Relaxed structures from a DFT study of interstitial H at the coincidence interface of B20 CoSi(001) with TiN(001)

They can include metastable forms and reference structures, such as a clean host or a free molecule. Learned potentials proposed many of the starting structures, and made any amorphous part.

A periodic cell (Co48HN36Si48Ti36), relaxed in r2SCAN with the first 34 atoms held:
169
Lattice="8.7644 0 0 0 8.7644 0 0.3739 -0.2169 22.9423" pbc="T T T"
N 5.925 0.057 19.01
N 5.936 2.935 19.006
N 8.79 2.94 19.036
N 2.962 5.871 19.044
Ti 4.413 7.338 19.049
N 2.968 0.06 19.062
N 8.785 0.053 19.064
N 2.959 2.928 19.065
Ti 4.426 4.424 19.058
Ti 1.547 7.343 19.135
Ti 1.506 1.495 19.152
Ti 1.539 4.403 19.208
Ti 7.34 4.397 19.209
N 8.827 5.878 19.2
Ti 7.326 7.345 19.234
Ti 4.462 1.491 19.299
N 5.85 5.879 19.279
Ti 7.349 1.504 19.689
Co 0.425 5.918 21.166
Co 5.097 5.923 21.295
Si 8.553 8.206 21.546
Co 5.052 1.561 21.612
Si 8.507 3.62 21.563
Si 4.158 3.701 21.565
Si 4.182 8.142 21.558
Co 0.649 1.554 21.657
Si 2.824 1.479 22.137
Si 2.768 5.881 22.097
Si 7.205 1.49 22.332
Co 1.906 3.776 22.336
Si 7.161 5.866 22.259
Co 1.953 8.06 22.337
Co 6.333 3.729 22.407
Co 6.362 8.09 22.392
Co 3.731 3.01 0.73
Si 0.231 5.25 0.715
Si 4.606 5.25 0.702
Co 3.752 7.35 0.671
Co 8.154 7.353 0.67
Si 0.274 0.838 0.778
Si 4.626 0.838 0.773
Co 8.139 3.03 0.776
Si 1.603 3.04 1.534
Si 1.619 7.406 1.519
Si 6.002 7.417 1.545
Co 2.491 0.793 1.61
Co 6.882 0.796 1.62
Si 5.98 3.048 1.568
Co 2.479 5.188 1.582
Co 6.865 5.197 1.606
Co 0.293 1.717 2.897
Co 4.674 1.716 2.892
Si 3.796 3.872 2.928
Si 8.187 3.878 2.946
Co 0.289 6.106 2.877
Co 4.667 6.102 2.868
Si 3.802 8.237 2.923
Si 8.191 8.237 2.927
Si 2.435 1.671 3.738
Si 2.433 6.056 3.729
Si 6.811 6.058 3.742
Si 6.816 1.67 3.751
Co 1.563 3.917 3.789
Co 5.939 3.918 3.794
Co 1.565 8.286 3.783
Co 5.948 8.287 3.788
Si 0.237 0.838 5.112
Si 4.628 0.846 5.114
Co 3.756 2.995 5.065
Co 8.13 2.994 5.066
Si 0.243 5.241 5.117
Si 4.626 5.24 5.116
Co 3.76 7.375 5.067
Co 8.136 7.373 5.07
Si 1.61 3.037 5.908
Si 5.995 3.047 5.926
Si 1.615 7.42 5.929
Si 5.997 7.422 5.937
Co 2.485 0.795 5.959
Co 6.862 0.788 5.984
Co 2.48 5.197 5.96
Co 6.864 5.203 5.982
Co 0.288 1.706 7.231
Co 4.697 1.719 7.247
Si 3.805 3.889 7.288
Si 8.181 3.872 7.282
Co 0.286 6.106 7.266
Co 4.7 6.104 7.263
Si 3.816 8.249 7.316
Si 8.188 8.23 7.343
Si 6.823 1.648 8.123
Si 2.429 1.66 8.063
Co 1.551 3.909 8.092
Co 5.949 3.955 8.13
Si 2.437 6.053 8.116
Co 1.559 8.276 8.149
Si 6.838 6.059 8.182
Co 5.98 8.282 8.188
Co 3.725 2.977 9.36
Co 8.126 2.973 9.368
Co 3.79 7.353 9.404
Si 0.246 5.187 9.54
Si 0.236 0.835 9.578
Si 4.657 0.809 9.575
Co 8.184 7.354 9.554
Si 4.64 5.229 9.675
Si 5.87 2.968 10.117
Co 2.47 0.738 10.187
Si 1.524 2.958 10.162
Co 2.441 5.158 10.252
Si 6.024 7.374 10.343
Co 6.887 5.047 10.449
Si 1.66 7.352 10.352
Co 6.861 0.916 10.501
H 3.375 1.25 11.239
Ti 8.837 0.015 12.238
Ti 8.843 5.889 12.159
Ti 2.939 2.946 12.256
N 7.349 1.441 12.517
N 7.366 4.464 12.571
Ti 2.981 5.857 12.62
Ti 2.966 0.049 12.725
Ti 5.884 -0.027 12.679
Ti 5.882 2.943 12.7
Ti 8.821 2.964 12.668
Ti 5.893 5.918 12.663
N 1.502 7.33 12.707
N 1.465 1.496 12.828
N 4.446 1.507 12.81
N 1.472 4.433 12.789
N 4.409 4.401 12.764
N 4.379 7.336 12.773
N 7.449 7.32 12.822
N 2.956 0.033 14.822
N 5.905 0.03 14.797
N 8.817 0.033 14.837
Ti 1.489 1.507 14.813
Ti 4.412 1.51 14.821
Ti 7.375 1.465 14.762
N 2.953 2.955 14.843
N 5.903 2.956 14.791
N 8.799 2.957 14.783
Ti 1.493 4.41 14.788
Ti 4.404 4.398 14.836
Ti 7.368 4.443 14.82
N 2.956 5.875 14.807
N 5.9 5.872 14.819
Ti 4.443 7.333 14.848
Ti 7.392 7.33 14.806
N 8.817 5.869 14.914
Ti 1.482 7.335 14.859
N 7.357 1.495 16.899
Ti 2.977 0.045 16.965
Ti 8.779 0.039 17.036
Ti 5.918 0.064 16.979
N 1.497 1.491 17.009
N 4.437 1.498 17.002
Ti 5.907 2.927 16.961
Ti 8.785 2.947 16.983
Ti 2.978 2.955 17.017
N 1.499 4.412 17.049
N 4.435 4.409 16.982
N 7.352 4.418 17.015
Ti 2.948 5.864 16.968
Ti 5.901 5.873 16.978
N 1.497 7.342 17.034
N 4.436 7.336 16.985
N 7.355 7.332 17.049
Ti 8.812 5.874 17.071

A periodic cell (Co48HN36Si48Ti36), relaxed in r2SCAN with the first 34 atoms held:
169
Lattice="8.7644 0 0 0 8.7644 0 0.3739 -0.2169 22.9423" pbc="T T T"
N 5.925 0.057 19.01
N 5.936 2.935 19.006
N 8.79 2.94 19.036
N 2.962 5.871 19.044
Ti 4.413 7.338 19.049
N 2.968 0.06 19.062
N 8.785 0.053 19.064
N 2.959 2.928 19.065
Ti 4.426 4.424 19.058
Ti 1.547 7.343 19.135
Ti 1.506 1.495 19.152
Ti 1.539 4.403 19.208
Ti 7.34 4.397 19.209
N 8.827 5.878 19.2
Ti 7.326 7.345 19.234
Ti 4.462 1.491 19.299
N 5.85 5.879 19.279
Ti 7.349 1.504 19.689
Co 0.425 5.918 21.166
Co 5.097 5.923 21.295
Si 8.553 8.206 21.546
Co 5.052 1.561 21.612
Si 8.507 3.62 21.563
Si 4.158 3.701 21.565
Si 4.182 8.142 21.558
Co 0.649 1.554 21.657
Si 2.824 1.479 22.137
Si 2.768 5.881 22.097
Si 7.205 1.49 22.332
Co 1.906 3.776 22.336
Si 7.161 5.866 22.259
Co 1.953 8.06 22.337
Co 6.333 3.729 22.407
Co 6.362 8.09 22.392
Co 3.73 3.012 0.732
Si 0.231 5.252 0.718
Si 4.605 5.252 0.705
Co 3.751 7.352 0.675
Co 8.153 7.355 0.673
Si 0.274 0.841 0.78
Si 4.625 0.84 0.776
Co 8.139 3.032 0.779
Si 1.602 3.044 1.538
Si 1.619 7.41 1.523
Si 6.001 7.421 1.548
Co 2.49 0.797 1.615
Co 6.881 0.8 1.624
Si 5.979 3.052 1.572
Co 2.479 5.191 1.587
Co 6.864 5.201 1.611
Co 0.292 1.722 2.902
Co 4.673 1.722 2.897
Si 3.795 3.877 2.934
Co 0.289 6.112 2.882
Co 4.666 6.108 2.874
Si 3.801 8.243 2.929
Si 8.19 8.243 2.933
Si 8.187 3.883 2.952
Si 2.435 1.678 3.745
Si 2.433 6.064 3.736
Si 6.81 6.066 3.747
Si 6.815 1.677 3.757
Co 1.563 3.924 3.798
Co 5.938 3.925 3.801
Co 1.565 8.293 3.79
Co 5.946 8.296 3.794
Si 0.238 0.848 5.121
Si 4.627 0.857 5.127
Co 3.755 3.004 5.074
Co 8.13 3.001 5.075
Si 0.244 5.249 5.121
Si 4.625 5.249 5.125
Co 3.759 7.386 5.078
Co 8.134 7.383 5.078
Si 1.612 3.044 5.921
Si 5.991 3.054 5.934
Si 1.615 7.431 5.937
Si 5.996 7.439 5.948
Co 2.483 0.807 5.971
Co 6.86 0.799 5.995
Co 2.481 5.205 5.973
Co 6.864 5.214 5.988
Co 0.293 1.715 7.245
Co 4.688 1.732 7.264
Si 3.794 3.89 7.309
Si 8.184 3.881 7.286
Co 0.288 6.115 7.271
Co 4.695 6.131 7.271
Si 3.816 8.277 7.339
Si 8.185 8.243 7.351
Si 2.431 1.653 8.099
Si 6.815 1.657 8.131
Co 1.559 3.909 8.114
Co 5.934 3.965 8.132
Si 2.436 6.075 8.12
Si 6.848 6.08 8.17
Co 1.557 8.284 8.155
Co 5.967 8.313 8.221
Co 3.727 2.96 9.414
Co 8.119 2.985 9.366
Co 3.773 7.395 9.434
Si 0.259 5.194 9.547
Si 0.236 0.834 9.581
Si 4.689 5.332 9.588
Co 8.195 7.361 9.555
Si 4.638 0.822 9.714
Si 5.907 2.979 10.118
Si 1.484 2.927 10.178
Co 2.477 5.166 10.241
Co 2.431 0.767 10.271
Co 6.876 5.086 10.408
Si 1.657 7.365 10.383
Si 6.048 7.4 10.359
Co 6.882 0.925 10.517
H 3.586 4.053 10.676
Ti 8.835 5.88 12.155
Ti 8.836 0.009 12.254
Ti 2.93 2.931 12.262
N 7.35 1.439 12.524
Ti 2.983 0.044 12.644
N 7.37 4.456 12.604
Ti 5.878 -0.027 12.676
N 4.42 1.5 12.75
Ti 5.88 2.942 12.7
Ti 8.818 2.966 12.672
Ti 2.981 5.852 12.668
Ti 5.897 5.91 12.656
N 1.503 7.312 12.692
N 1.472 1.49 12.796
N 1.463 4.434 12.801
N 4.422 4.403 12.779
N 4.382 7.324 12.773
N 7.448 7.312 12.823
N 2.958 0.028 14.795
N 5.903 0.027 14.792
N 8.819 0.028 14.823
Ti 1.5 1.492 14.789
Ti 4.406 1.505 14.803
Ti 7.374 1.46 14.756
N 2.953 2.946 14.833
N 5.901 2.947 14.788
N 8.801 2.948 14.786
Ti 1.492 4.401 14.793
Ti 4.41 4.393 14.841
Ti 7.366 4.436 14.817
N 2.957 5.87 14.81
N 5.9 5.869 14.82
Ti 4.443 7.334 14.845
Ti 7.392 7.324 14.806
N 8.817 5.865 14.919
Ti 1.483 7.332 14.855
N 7.358 1.491 16.894
Ti 2.978 0.042 16.97
Ti 8.781 0.037 17.033
Ti 5.917 0.062 16.975
N 1.498 1.488 17.002
N 4.436 1.494 16.99
Ti 2.978 2.948 17.013
Ti 5.907 2.924 16.957
Ti 8.787 2.942 16.983
N 1.499 4.409 17.049
N 4.435 4.405 16.984
N 7.353 4.414 17.019
Ti 2.949 5.862 16.962
Ti 5.901 5.872 16.983
N 1.498 7.341 17.03
N 4.435 7.336 16.982
N 7.356 7.33 17.048
Ti 8.811 5.872 17.07

A periodic cell (Co48HN36Si48Ti36), relaxed in r2SCAN with the first 34 atoms held:
169
Lattice="8.7644 0 0 0 8.7644 0 0.3739 -0.2169 22.9423" pbc="T T T"
N 5.925 0.057 19.01
N 5.936 2.935 19.006
N 8.79 2.94 19.036
N 2.962 5.871 19.044
Ti 4.413 7.338 19.049
N 2.968 0.06 19.062
N 8.785 0.053 19.064
N 2.959 2.928 19.065
Ti 4.426 4.424 19.058
Ti 1.547 7.343 19.135
Ti 1.506 1.495 19.152
Ti 1.539 4.403 19.208
Ti 7.34 4.397 19.209
N 8.827 5.878 19.2
Ti 7.326 7.345 19.234
Ti 4.462 1.491 19.299
N 5.85 5.879 19.279
Ti 7.349 1.504 19.689
Co 0.425 5.918 21.166
Co 5.097 5.923 21.295
Si 8.553 8.206 21.546
Co 5.052 1.561 21.612
Si 8.507 3.62 21.563
Si 4.158 3.701 21.565
Si 4.182 8.142 21.558
Co 0.649 1.554 21.657
Si 2.824 1.479 22.137
Si 2.768 5.881 22.097
Si 7.205 1.49 22.332
Co 1.906 3.776 22.336
Si 7.161 5.866 22.259
Co 1.953 8.06 22.337
Co 6.333 3.729 22.407
Co 6.362 8.09 22.392
Co 3.728 3.012 0.73
Si 0.229 5.252 0.715
Si 4.604 5.252 0.701
Co 3.75 7.352 0.672
Co 8.152 7.356 0.671
Si 0.272 0.84 0.777
Si 4.624 0.839 0.773
Co 8.137 3.032 0.776
Si 1.6 3.044 1.535
Si 1.617 7.409 1.52
Si 5.999 7.42 1.545
Co 2.488 0.798 1.609
Co 6.879 0.8 1.62
Si 5.978 3.051 1.568
Co 2.477 5.191 1.582
Co 6.862 5.201 1.606
Co 0.288 1.722 2.897
Co 4.67 1.721 2.891
Si 3.792 3.876 2.927
Si 8.183 3.883 2.946
Co 0.284 6.111 2.876
Co 4.662 6.107 2.867
Si 3.798 8.242 2.922
Si 8.187 8.242 2.927
Si 2.43 1.677 3.737
Si 2.428 6.063 3.728
Si 6.806 6.065 3.741
Si 6.811 1.676 3.751
Co 1.558 3.924 3.791
Co 5.935 3.924 3.794
Co 1.56 8.293 3.78
Co 5.942 8.295 3.786
Si 0.231 0.847 5.113
Si 4.621 0.855 5.114
Co 3.749 3.002 5.063
Co 8.125 3 5.068
Si 0.236 5.248 5.114
Si 4.62 5.248 5.113
Co 3.752 7.386 5.067
Co 8.128 7.384 5.069
Si 1.604 3.044 5.913
Si 5.987 3.052 5.923
Si 1.606 7.432 5.926
Si 5.992 7.438 5.938
Co 2.476 0.806 5.956
Co 6.854 0.797 5.987
Co 2.475 5.205 5.96
Co 6.857 5.211 5.978
Co 0.285 1.714 7.237
Co 4.69 1.725 7.245
Si 3.791 3.886 7.288
Si 8.175 3.878 7.282
Co 0.271 6.117 7.257
Co 4.691 6.126 7.253
Si 8.174 8.245 7.346
Si 3.812 8.276 7.32
Si 2.423 1.648 8.08
Si 6.81 1.656 8.131
Co 1.549 3.922 8.099
Co 5.934 3.957 8.118
Si 2.426 6.085 8.091
Co 1.546 8.289 8.141
Si 6.832 6.077 8.166
Co 5.96 8.312 8.21
Co 3.715 2.943 9.363
Co 8.11 2.988 9.369
Co 3.768 7.393 9.403
Si 0.23 5.195 9.532
Co 8.175 7.363 9.548
Si 0.23 0.843 9.581
Si 4.648 5.28 9.563
Si 4.63 0.817 9.704
Si 5.864 2.98 10.116
Si 1.506 2.952 10.159
Co 2.466 5.15 10.189
Co 2.426 0.765 10.262
Si 1.647 7.364 10.348
Si 6.014 7.378 10.346
Co 6.854 5.076 10.415
Co 6.872 0.926 10.517
H 3.485 4.756 11.2
Ti 8.843 5.877 12.143
Ti 2.941 2.953 12.229
Ti 8.84 0.005 12.258
N 7.351 1.438 12.52
Ti 2.985 0.049 12.639
N 7.37 4.459 12.586
Ti 5.878 -0.028 12.672
Ti 5.883 2.947 12.7
Ti 8.827 2.966 12.669
Ti 2.967 5.849 12.729
Ti 5.906 5.916 12.672
N 1.505 7.308 12.7
N 1.486 1.502 12.783
N 4.416 1.506 12.752
N 1.461 4.434 12.829
N 4.444 4.396 12.825
N 4.381 7.322 12.771
N 7.451 7.312 12.822
N 2.959 0.03 14.795
N 5.905 0.029 14.791
N 8.821 0.031 14.819
Ti 1.503 1.496 14.785
Ti 4.408 1.506 14.802
Ti 7.376 1.459 14.753
N 2.955 2.947 14.849
N 5.905 2.945 14.793
N 8.801 2.946 14.786
Ti 1.485 4.399 14.811
Ti 7.37 4.436 14.828
N 2.958 5.872 14.831
N 5.903 5.87 14.827
Ti 4.446 7.34 14.847
Ti 7.394 7.325 14.806
Ti 4.415 4.392 14.854
N 8.817 5.867 14.926
Ti 1.481 7.335 14.86
N 7.359 1.491 16.894
Ti 2.978 0.043 16.972
Ti 8.782 0.038 17.033
Ti 5.918 0.063 16.975
N 1.499 1.488 17.002
N 4.437 1.494 16.993
Ti 2.979 2.947 17.017
Ti 5.909 2.922 16.962
Ti 8.787 2.941 16.984
N 4.438 4.405 16.991
N 7.353 4.414 17.02
Ti 2.95 5.863 16.962
Ti 5.903 5.873 16.987
N 1.498 7.343 17.033
N 4.436 7.338 16.985
N 7.357 7.332 17.049
N 1.5 4.409 17.054
Ti 8.811 5.873 17.073

A periodic cell (Co48HN36Si48Ti36), relaxed in r2SCAN with the first 34 atoms held:
169
Lattice="8.7644 0 0 0 8.7644 0 0.3739 -0.2169 22.9423" pbc="T T T"
N 5.925 0.057 19.01
N 5.936 2.935 19.006
N 8.79 2.94 19.036
N 2.962 5.871 19.044
Ti 4.413 7.338 19.049
N 2.968 0.06 19.062
N 8.785 0.053 19.064
N 2.959 2.928 19.065
Ti 4.426 4.424 19.058
Ti 1.547 7.343 19.135
Ti 1.506 1.495 19.152
Ti 1.539 4.403 19.208
Ti 7.34 4.397 19.209
N 8.827 5.878 19.2
Ti 7.326 7.345 19.234
Ti 4.462 1.491 19.299
N 5.85 5.879 19.279
Ti 7.349 1.504 19.689
Co 0.425 5.918 21.166
Co 5.097 5.923 21.295
Si 8.553 8.206 21.546
Co 5.052 1.561 21.612
Si 8.507 3.62 21.563
Si 4.158 3.701 21.565
Si 4.182 8.142 21.558
Co 0.649 1.554 21.657
Si 2.824 1.479 22.137
Si 2.768 5.881 22.097
Si 7.205 1.49 22.332
Co 1.906 3.776 22.336
Si 7.161 5.866 22.259
Co 1.953 8.06 22.337
Co 6.333 3.729 22.407
Co 6.362 8.09 22.392
Co 3.729 3.01 0.731
Si 0.23 5.25 0.717
Si 4.604 5.25 0.704
Co 3.751 7.35 0.673
Co 8.153 7.354 0.672
Si 0.273 0.839 0.779
Si 4.624 0.838 0.774
Co 8.138 3.03 0.778
Si 1.601 3.041 1.537
Si 1.618 7.406 1.521
Si 6 7.418 1.547
Co 2.489 0.794 1.613
Co 6.88 0.796 1.623
Si 5.978 3.049 1.57
Co 2.478 5.188 1.585
Co 6.863 5.198 1.609
Co 0.29 1.717 2.9
Co 4.671 1.717 2.895
Si 3.794 3.872 2.932
Si 8.184 3.879 2.95
Co 0.286 6.107 2.88
Co 4.664 6.103 2.871
Si 3.8 8.238 2.926
Si 8.188 8.237 2.931
Si 2.433 1.672 3.742
Si 2.43 6.057 3.732
Si 6.807 6.059 3.745
Si 6.813 1.671 3.754
Co 1.561 3.917 3.794
Co 5.937 3.92 3.798
Co 1.563 8.287 3.787
Co 5.944 8.289 3.793
Si 0.235 0.84 5.116
Si 4.623 0.849 5.119
Co 3.754 2.997 5.07
Co 8.128 2.994 5.072
Si 0.24 5.241 5.119
Si 4.623 5.242 5.123
Co 3.756 7.377 5.073
Co 8.13 7.375 5.075
Si 1.609 3.036 5.916
Si 5.991 3.05 5.93
Si 1.61 7.419 5.932
Si 5.99 7.425 5.946
Co 2.481 0.798 5.966
Co 6.858 0.791 5.99
Co 2.477 5.197 5.966
Co 6.86 5.204 5.985
Co 0.291 1.706 7.241
Co 4.689 1.727 7.252
Si 3.797 3.889 7.302
Si 8.18 3.871 7.288
Co 0.28 6.102 7.268
Co 4.687 6.109 7.273
Si 8.179 8.233 7.341
Si 3.808 8.254 7.326
Si 2.428 1.647 8.091
Si 6.825 1.657 8.122
Co 1.553 3.902 8.104
Co 5.942 3.958 8.137
Si 2.433 6.054 8.118
Co 1.555 8.272 8.142
Si 6.823 6.061 8.177
Co 5.958 8.3 8.206
Co 3.718 2.972 9.393
Co 8.134 2.969 9.376
Co 3.776 7.365 9.432
Si 0.233 5.178 9.54
Co 8.159 7.352 9.527
Si 0.247 0.83 9.585
Si 4.671 0.885 9.568
Si 4.632 5.235 9.689
Si 5.884 2.986 10.13
Si 1.536 2.95 10.177
Co 2.467 0.723 10.256
Co 2.426 5.172 10.256
Si 1.584 7.329 10.305
Si 6.032 7.37 10.347
Co 6.865 0.916 10.494
Co 6.886 5.051 10.454
H 3.607 8.509 10.741
Ti 8.844 0.007 12.237
Ti 8.847 5.887 12.161
Ti 2.96 2.939 12.267
N 7.351 1.439 12.515
N 7.367 4.465 12.571
Ti 2.979 5.858 12.647
Ti 5.886 -0.024 12.683
Ti 5.884 2.942 12.7
Ti 8.826 2.961 12.665
Ti 5.894 5.916 12.665
N 1.505 7.326 12.725
Ti 2.971 0.053 12.751
N 1.479 1.493 12.79
N 4.424 1.501 12.755
N 1.471 4.436 12.782
N 4.417 4.404 12.764
N 4.383 7.332 12.782
N 7.448 7.32 12.822
N 2.959 0.035 14.821
N 5.905 0.031 14.795
N 8.819 0.033 14.834
Ti 1.493 1.505 14.8
Ti 4.415 1.516 14.812
Ti 7.378 1.464 14.758
N 2.955 2.952 14.835
N 5.904 2.953 14.788
N 8.801 2.954 14.781
Ti 1.495 4.405 14.784
Ti 4.409 4.398 14.837
Ti 7.37 4.439 14.816
N 2.958 5.873 14.808
N 5.903 5.871 14.821
Ti 7.394 7.329 14.807
N 8.817 5.866 14.915
Ti 1.478 7.33 14.863
Ti 4.446 7.333 14.851
N 7.358 1.494 16.895
Ti 2.978 0.045 16.963
Ti 8.78 0.039 17.035
Ti 5.919 0.064 16.977
N 1.498 1.491 17.003
N 4.438 1.497 16.995
Ti 5.907 2.926 16.958
Ti 8.788 2.946 16.981
Ti 2.979 2.953 17.015
N 1.499 4.411 17.047
N 4.436 4.408 16.982
N 7.353 4.416 17.014
Ti 2.949 5.861 16.967
Ti 5.902 5.873 16.983
N 1.498 7.342 17.034
N 4.437 7.336 16.986
N 7.356 7.331 17.049
Ti 8.812 5.873 17.071

A periodic cell (Co48HN36Si48Ti36), relaxed in r2SCAN with the first 34 atoms held:
169
Lattice="8.7644 0 0 0 8.7644 0 0.3739 -0.2169 22.9423" pbc="T T T"
N 5.925 0.057 19.01
N 5.936 2.935 19.006
N 8.79 2.94 19.036
N 2.962 5.871 19.044
Ti 4.413 7.338 19.049
N 2.968 0.06 19.062
N 8.785 0.053 19.064
N 2.959 2.928 19.065
Ti 4.426 4.424 19.058
Ti 1.547 7.343 19.135
Ti 1.506 1.495 19.152
Ti 1.539 4.403 19.208
Ti 7.34 4.397 19.209
N 8.827 5.878 19.2
Ti 7.326 7.345 19.234
Ti 4.462 1.491 19.299
N 5.85 5.879 19.279
Ti 7.349 1.504 19.689
Co 0.425 5.918 21.166
Co 5.097 5.923 21.295
Si 8.553 8.206 21.546
Co 5.052 1.561 21.612
Si 8.507 3.62 21.563
Si 4.158 3.701 21.565
Si 4.182 8.142 21.558
Co 0.649 1.554 21.657
Si 2.824 1.479 22.137
Si 2.768 5.881 22.097
Si 7.205 1.49 22.332
Co 1.906 3.776 22.336
Si 7.161 5.866 22.259
Co 1.953 8.06 22.337
Co 6.333 3.729 22.407
Co 6.362 8.09 22.392
Co 3.727 3.012 0.73
Si 0.227 5.252 0.714
Si 4.603 5.253 0.701
Co 3.748 7.353 0.673
Co 8.151 7.356 0.672
Si 0.27 0.84 0.778
Si 4.622 0.84 0.773
Co 8.136 3.032 0.776
Si 1.599 3.044 1.535
Si 1.615 7.41 1.52
Si 5.997 7.421 1.546
Co 2.486 0.798 1.61
Co 6.877 0.8 1.62
Si 5.976 3.052 1.568
Co 2.475 5.192 1.581
Co 6.86 5.202 1.606
Co 0.286 1.723 2.897
Co 4.667 1.722 2.891
Si 3.789 3.877 2.927
Si 8.181 3.884 2.946
Co 0.282 6.113 2.876
Co 4.659 6.108 2.867
Si 3.795 8.243 2.924
Si 8.184 8.243 2.928
Si 2.427 1.679 3.738
Si 2.426 6.064 3.728
Si 6.802 6.067 3.741
Si 6.809 1.677 3.751
Co 1.556 3.925 3.79
Co 5.931 3.925 3.793
Co 1.557 8.295 3.782
Co 5.938 8.297 3.788
Si 0.228 0.851 5.115
Si 4.616 0.856 5.117
Co 3.746 3.002 5.064
Co 8.124 3.003 5.066
Si 4.616 5.249 5.114
Si 0.233 5.25 5.112
Co 3.749 7.386 5.07
Co 8.123 7.386 5.071
Si 1.602 3.048 5.915
Si 5.984 3.049 5.919
Si 1.602 7.435 5.924
Si 5.983 7.439 5.941
Co 2.472 0.812 5.961
Co 6.848 0.803 5.987
Co 2.472 5.206 5.961
Co 6.853 5.216 5.974
Co 0.282 1.724 7.239
Co 4.676 1.728 7.252
Si 3.784 3.882 7.29
Si 8.175 3.883 7.28
Co 0.269 6.121 7.257
Co 4.677 6.121 7.263
Si 3.804 8.278 7.323
Si 8.165 8.254 7.335
Si 2.42 1.662 8.093
Si 6.804 1.666 8.134
Co 1.547 3.933 8.111
Co 5.943 3.937 8.095
Si 2.42 6.088 8.089
Co 1.541 8.3 8.13
Si 6.816 6.076 8.155
Co 5.943 8.323 8.208
Co 3.707 2.973 9.394
Co 8.116 3.001 9.376
Co 3.753 7.384 9.419
Si 0.23 5.214 9.537
Co 8.143 7.385 9.509
Si 0.224 0.864 9.575
Si 4.647 5.213 9.552
Si 4.62 0.826 9.711
Si 5.87 2.999 10.122
Si 1.521 2.974 10.177
Co 2.46 5.22 10.226
Co 2.416 0.764 10.271
Si 1.564 7.408 10.299
Si 6.01 7.382 10.334
Co 6.842 5.116 10.36
Co 6.867 0.929 10.51
H 3.47 6.205 10.832
Ti 8.841 5.881 12.137
Ti 8.843 0.005 12.253
Ti 2.957 2.939 12.255
N 7.352 1.437 12.517
N 7.386 4.451 12.645
Ti 2.981 0.038 12.657
Ti 5.878 -0.03 12.671
N 4.423 1.498 12.747
Ti 5.887 2.939 12.694
Ti 8.831 2.968 12.683
Ti 5.91 5.902 12.666
N 1.505 7.306 12.728
N 1.485 1.493 12.781
N 1.476 4.434 12.797
N 4.419 4.398 12.77
Ti 2.969 5.838 12.777
N 4.387 7.319 12.782
N 7.447 7.308 12.815
N 2.961 0.027 14.797
N 5.908 0.026 14.792
N 8.82 0.029 14.823
Ti 1.506 1.492 14.787
Ti 4.41 1.503 14.803
Ti 7.377 1.459 14.754
N 2.958 2.944 14.841
N 5.907 2.944 14.79
N 8.804 2.943 14.791
Ti 1.49 4.395 14.811
Ti 4.421 4.382 14.848
Ti 7.37 4.433 14.813
N 2.961 5.867 14.84
N 5.903 5.866 14.825
Ti 4.452 7.335 14.85
Ti 7.394 7.321 14.806
N 8.819 5.864 14.932
Ti 1.476 7.337 14.864
N 7.36 1.49 16.894
Ti 2.98 0.043 16.973
Ti 8.782 0.037 17.035
Ti 5.92 0.061 16.977
N 1.499 1.487 17
N 4.438 1.493 16.992
Ti 2.981 2.946 17.016
Ti 5.909 2.922 16.96
Ti 8.788 2.941 16.984
N 4.438 4.403 16.987
N 7.355 4.414 17.025
Ti 2.952 5.861 16.958
Ti 5.904 5.871 16.99
N 1.498 7.341 17.035
N 4.438 7.337 16.986
N 7.357 7.33 17.049
N 1.5 4.407 17.052
Ti 8.811 5.872 17.075
